Relaxed structures: I41/a SrWO4(112) on P-1 HfZrO4(001) [baddeleyite (001)]

1 cell of SrWO4(112) on 2 of HfZrO4(001), with [11-1] along [1-10]; the film is strained by +3.4% and −4.6% in the plane and +0.9% along its normal. The learned potential PET-MAD placed the film on the substrate, for up to three pairs of terminations. DFT then relaxed up to 6 Å on each side of the interface, with the rest of the substrate held and the rest of the film rigid, and the same atoms of each slab alone.

The strained slab of I41/a SrWO4(112) alone (48 O, 12 Sr and 12 W atoms), relaxed in r2SCAN+rVV10:
72
Lattice="-5.1058 5.1936 0 -5.1307 -5.1936 0 0 0 33.6" pbc="T T F"
O -5.043 -3.56 7.015
O -7.376 -1.282 7.837
O -5.098 4.092 8.052
O -3.844 1.533 8.384
W -4.835 -3.116 8.661
O -4.517 -1.339 8.728
W -3.657 3.298 8.694
Sr -2.236 -0.428 8.778
Sr -6.108 0.591 8.781
O -8.476 1.25 9.313
O -6.298 -3.613 9.593
O -6.161 2.777 10.207
O -8.538 -1.571 10.455
O -3.158 -0.177 11.088
O -5.999 0.114 11.229
O -4.798 -2.46 11.737
Sr -8.419 0.587 11.887
Sr -2.025 1.899 11.946
W -5.816 3.139 11.921
W -4.597 -0.713 11.979
O -0.495 -0.295 12.119
O -4.454 2.226 12.647
O -7.274 2.639 12.805
O -7.111 -1.189 13.41
O -4.312 -0.398 13.714
O -9.282 0.944 14.329
O -1.846 1.283 14.47
O -5.84 3.831 14.959
Sr -3.052 -2.208 15.188
W -6.856 -0.903 15.162
W -0.49 0.386 15.199
Sr -4.295 1.69 15.174
O -6.613 0.845 15.406
O -5.499 -1.804 15.886
O -8.297 -1.465 16.036
O -3.044 -0.12 16.649
O -5.375 -4.522 16.953
O -5.215 2.013 17.568
O -2.909 -2.841 17.709
O -6.903 -0.294 18.198
Sr -5.359 -2.435 18.413
W -2.788 0.166 18.401
W -6.66 1.455 18.438
Sr -4.09 4.055 18.427
O -2.546 1.914 18.645
O -1.432 -0.735 19.125
O -4.23 -0.396 19.275
O -9.213 0.949 19.888
O -6.414 1.74 20.192
O -6.278 -2.111 20.807
O -3.956 3.497 20.957
O -2.812 0.827 21.5
W -8.943 1.254 21.624
Sr -5.124 -0.046 21.711
W -2.6 2.585 21.694
Sr -6.383 3.83 21.666
O -3.636 -2.193 21.861
O -7.541 0.431 22.366
O -5.274 -4.484 22.51
O -5.005 2.117 23.161
O -7.378 -2.245 23.405
O -2.138 -1.055 24.029
O -5.067 -0.724 24.266
Sr -7.43 -0.058 24.819
Sr -1.071 0.955 24.823
O -3.923 -3.328 24.868
W -3.614 -1.552 24.938
W -4.751 2.431 24.927
O -4.553 4.193 25.246
O -3.308 1.633 25.56
O -6.157 1.799 25.78
O -3.43 -1.099 26.585

The interface (16 Hf, 112 O, 12 Sr, 12 W and 16 Zr atoms), relaxed in r2SCAN+rVV10:
168
Lattice="-5.1058 5.1936 0 -5.1307 -5.1936 0 0 0 53.76" pbc="T T F"
O -7.01 -1.061 6.696
O -1.892 -1.061 6.696
O -4.662 -3.581 7.017
O -4.649 1.612 7.017
Hf -3.125 -2.327 7.62
Hf -3.113 2.866 7.62
Zr -5.858 0.219 7.825
Zr -0.74 0.219 7.825
O -4.362 -1.016 8.361
O -4.349 4.178 8.361
O -7.433 1.336 8.756
O -2.315 1.336 8.756
O -7.093 -1.351 9.279
O -1.974 -1.351 9.279
O -5.138 -4.221 9.796
O -5.126 0.973 9.796
Zr -8.574 -0.189 10.189
Zr -3.456 -0.189 10.189
Hf -6.318 -2.779 10.572
Hf -6.305 2.415 10.572
O -4.654 -1.647 10.936
O -4.642 3.546 10.936
O -7.881 1.329 11.523
O -2.763 1.329 11.523
O -7.433 -1.22 11.84
O -2.314 -1.22 11.84
O -5.581 -3.424 12.511
O -5.569 1.769 12.511
Hf -3.854 -2.354 12.788
Hf -3.841 2.839 12.788
Zr -6.75 0.25 13.216
Zr -1.632 0.25 13.216
O -5.022 -0.838 13.491
O -5.01 4.355 13.491
O -8.329 1.379 14.203
O -3.211 1.379 14.203
O -7.831 -1.323 14.419
O -2.713 -1.323 14.419
O -6.02 0.894 15.131
O -0.902 0.894 15.131
Zr -9.411 -0.194 15.407
Zr -4.292 -0.194 15.407
Hf -7.201 -2.783 15.834
Hf -7.189 2.41 15.834
O -5.474 -1.713 16.112
O -5.461 3.48 16.112
O -8.753 1.296 16.815
O -3.635 1.296 16.815
O -8.27 -1.251 17.031
O -3.152 -1.251 17.031
O -6.444 -3.435 17.735
O -6.431 1.758 17.735
Hf -4.716 -2.366 18.012
Hf -4.704 2.828 18.012
Zr -7.612 0.239 18.44
Zr -2.494 0.239 18.44
O -5.885 -0.85 18.715
O -5.872 4.344 18.715
O -4.086 -3.826 19.427
O -4.074 1.368 19.427
O -8.694 -1.334 19.643
O -3.575 -1.334 19.643
O -6.883 0.883 20.355
O -1.764 0.883 20.355
Zr -5.155 -0.206 20.631
Zr -5.142 4.988 20.631
Hf -2.945 -2.794 21.058
Hf -2.933 2.399 21.058
O -6.336 -1.725 21.336
O -6.324 3.469 21.336
O -4.516 -3.906 22.034
O -4.485 1.281 22.017
O -4.015 -1.259 22.272
O -4.006 3.945 22.269
O -7.317 1.763 23.006
O -2.178 1.772 22.963
Hf -5.561 2.809 23.241
Hf -5.604 -2.341 23.253
Zr -8.529 0.229 23.673
Zr -3.318 0.227 23.651
O -6.755 -0.784 23.906
O -1.591 -0.868 23.951
O -4.952 -3.813 24.625
O -4.866 1.375 24.591
O -4.429 -1.28 24.915
O -4.377 3.831 24.932
O -2.535 0.865 25.55
Zr -6.036 -0.065 25.824
O -7.823 0.867 25.755
Zr -0.928 -0.343 25.946
Hf -3.902 -2.757 26.216
Hf -3.62 2.333 26.299
O -6.786 -1.779 26.554
O -2.135 -1.774 26.624
O -4.987 1.02 27.148
O -5.443 -4.021 27.293
O -4.635 3.881 27.494
O -4.294 -2.115 28.115
O -2.774 2.018 28.253
W -6.174 -2.554 28.575
O -6.367 -0.83 29.081
Sr -3.869 0.026 29.206
Sr -7.492 1.482 29.26
W -4.953 3.846 29.27
O -1.454 -0.734 29.623
O -5.08 2.163 29.807
O -6.027 -3.295 30.176
O -8.891 -0.385 30.163
O -3.556 -2.042 30.773
O -6.651 1.08 31.627
O -3.754 0.692 31.743
Sr -1.309 0.29 32.286
O -4.927 3.367 32.285
Sr -7.753 -0.963 32.416
W -5.141 1.599 32.416
W -3.88 -2.323 32.479
O -4.121 -4.072 32.719
O -5.371 -1.485 33.022
O -2.462 -1.68 33.342
O -2.603 2.058 33.845
O -5.402 1.267 34.149
O -0.432 -0.075 34.764
O -7.868 -0.414 34.905
O -3.874 -2.962 35.394
Sr -5.419 -0.821 35.609
W -9.224 0.483 35.634
W -2.859 1.772 35.597
Sr -6.662 3.077 35.623
O -3.101 0.024 35.841
O -4.215 2.673 36.321
O -6.548 -2.859 36.471
O -6.67 0.989 37.084
O -9.47 0.198 37.388
O -4.499 -1.144 38.003
O -1.699 -1.483 38.144
O -2.811 1.163 38.633
W -6.926 0.703 38.836
Sr -4.356 3.304 38.848
Sr -5.624 -3.186 38.862
W -3.055 -0.586 38.873
O -7.168 -1.045 39.08
O -8.282 1.604 39.56
O -5.484 1.265 39.71
O -0.501 -0.08 40.322
O -3.3 -0.871 40.626
O -3.436 2.98 41.242
O -5.758 -2.628 41.392
O -6.902 0.042 41.935
Sr -3.331 -2.961 42.101
W -7.114 -1.716 42.129
W -0.771 -0.385 42.059
Sr -4.59 0.915 42.145
O -6.078 3.062 42.296
O -2.174 0.438 42.801
O -9.571 0.159 42.945
O -4.709 -1.248 43.596
O -7.467 -2.079 43.84
O -7.576 1.924 44.463
O -4.647 1.593 44.701
Sr -8.643 -0.086 45.258
Sr -2.284 0.927 45.254
O -5.791 4.197 45.303
W -4.963 -1.562 45.362
W -6.1 2.421 45.373
O -5.161 -3.324 45.681
O -6.406 -0.764 45.995
O -3.557 -0.93 46.214
O -6.284 1.968 47.02
